Relaxed crystal structures

Dy2GeI2 (R-3m), relaxed in optB86b-vdW:
{"group": "R-3m", "cell": {"a": 4.185, "c": 31.494}, "sites": [["Dy", "6c", 0, 0, 0.3825], ["Ge", "3a", 0, 0, 0], ["I", "6c", 0, 0, 0.2206]]}

La2GeI2 (R-3m), relaxed in optB86b-vdW:
{"group": "R-3m", "cell": {"a": 4.443, "c": 32.416}, "sites": [["La", "6c", 0, 0, 0.3852], ["Ge", "3a", 0, 0, 0], ["I", "6c", 0, 0, 0.218]]}

Y2CI2 (R-3m), relaxed in optB86b-vdW:
{"group": "R-3m", "cell": {"a": 3.843, "c": 31.24}, "sites": [["Y", "6c", 0, 0, 0.3752], ["C", "3a", 0, 0, 0], ["I", "6c", 0, 0, 0.2224]]}

Lu2CCl2 (R-3m), relaxed in optB86b-vdW:
{"group": "R-3m", "cell": {"a": 3.579, "c": 27.195}, "sites": [["Lu", "6c", 0, 0, 0.3808], ["C", "3a", 0, 0, 0], ["Cl", "6c", 0, 0, 0.2223]]}

Sc2CCl2 (R-3m), relaxed in optB86b-vdW:
{"group": "R-3m", "cell": {"a": 3.419, "c": 26.516}, "sites": [["Sc", "6c", 0, 0, 0.3796], ["C", "3a", 0, 0, 0], ["Cl", "6c", 0, 0, 0.2243]]}

ScCl3 (R-3), relaxed in optB86b-vdW:
{"group": "R-3", "cell": {"a": 6.335, "c": 17.594}, "sites": [["Sc", "6c", 0, 0, 0.3335], ["Cl", "18f", 0.3119, -0.0209, 0.2529]]}

Sc2CCl2 (R-3m), relaxed in optB88-vdW:
{"group": "R-3m", "cell": {"a": 3.432, "c": 26.544}, "sites": [["Sc", "6c", 0, 0, 0.3796], ["C", "3a", 0, 0, 0], ["Cl", "6c", 0, 0, 0.2242]]}

Mg2SCl2 (R-3m), relaxed in optB86b-vdW:
{"group": "R-3m", "cell": {"a": 3.657, "c": 26.434}, "sites": [["Mg", "6c", 0, 0, 0.3906], ["S", "3a", 0, 0, 0], ["Cl", "6c", 0, 0, 0.2245]]}

Mg2OCl2 (R-3m), relaxed in optB86b-vdW:
{"group": "R-3m", "cell": {"a": 3.323, "c": 25.403}, "sites": [["Mg", "6c", 0, 0, 0.3801], ["O", "3a", 0, 0, 0], ["Cl", "6c", 0, 0, 0.2282]]}

Sc2CBr2 (R-3m), relaxed in optB86b-vdW:
{"group": "R-3m", "cell": {"a": 3.496, "c": 28.029}, "sites": [["Sc", "6c", 0, 0, 0.3765], ["C", "3a", 0, 0, 0], ["Br", "6c", 0, 0, 0.2249]]}

Sc2CI2 (R-3m), relaxed in optB86b-vdW:
{"group": "R-3m", "cell": {"a": 3.636, "c": 29.996}, "sites": [["Sc", "6c", 0, 0, 0.3725], ["C", "3a", 0, 0, 0], ["I", "6c", 0, 0, 0.2261]]}

Sc2CBr2 (P-3m1), relaxed in optB86b-vdW:
{"group": "P-3m1", "cell": {"a": 3.495, "c": 9.358}, "sites": [["Sc", "2d", "1/3", "2/3", 0.1292], ["C", "1a", 0, 0, 0], ["Br", "2d", "2/3", "1/3", 0.3249]]}

Sc2CBr2 (R-3m), relaxed in optB86b-vdW:
{"group": "R-3m", "cell": {"a": 3.446, "c": 28.817}, "sites": [["Sc", "6c", 0, 0, 0.3764], ["C", "3a", 0, 0, 0], ["Br", "6c", 0, 0, 0.1096]]}
